Relaxed surfaces of SrRh6B4 (P6/mmm)

Miller indices refer to the conventional cell with roughly a = 5.7 Å, c = 5.6 Å. A slab's termination, or an adsorbate's site, needn't be the most stable one. Unless it was free, the lattice is the bulk crystal's, which may come from another functional.

A (10-10) slab with CO added as an adsorbate (B8CORh12Sr2), relaxed in RPBE with the first 11 atoms held:
24
Lattice="5.6396 0 0 0 5.7297 0 0 0 23.6701" pbc="T T F"
B 0 2.865 6.703
Rh 1.402 1.428 7.257
Rh 4.238 1.428 7.257
Rh 1.402 4.301 7.257
Rh 4.238 4.301 7.257
B 2.82 2.865 7.607
B 0 0 8.116
B 2.82 0 8.078
Rh 1.425 0 9.758
Rh 4.215 0 9.758
Sr 0 2.865 9.758
B 0.026 0.006 11.403
B 2.81 0.008 11.411
Rh 4.227 1.408 12.225
Rh 1.436 1.468 12.213
Rh 1.443 4.289 12.207
Rh 4.231 4.324 12.223
B 2.872 2.868 13.05
B 5.6 2.871 13.109
Rh 4.209 2.872 14.61
Rh 1.439 2.813 14.69
Sr 0.169 5.711 14.691
C 1.24 3.096 16.525
O 1.117 3.292 17.678

A (10-10) slab with CO added as an adsorbate (B8CORh12Sr2), relaxed in RPBE with the first 11 atoms held:
24
Lattice="5.6396 0 0 0 5.7297 0 0 0 23.6701" pbc="T T F"
B 0 2.865 6.703
Rh 1.402 1.428 7.257
Rh 4.238 1.428 7.257
Rh 1.402 4.301 7.257
Rh 4.238 4.301 7.257
B 2.82 2.865 7.607
B 0 0 8.116
B 2.82 0 8.078
Rh 1.425 0 9.758
Rh 4.215 0 9.758
Sr 0 2.865 9.758
B 0 0.003 11.401
B 2.82 5.723 11.419
Rh 1.416 1.405 12.224
Rh 4.223 1.405 12.224
Rh 1.419 4.273 12.205
Rh 4.221 4.273 12.205
B 2.82 2.899 13.04
B 0 2.846 13.104
Rh 1.487 2.785 14.646
Rh 4.153 2.785 14.646
Sr 0 5.705 14.787
C 2.82 1.655 15.676
O 2.82 0.544 16.166
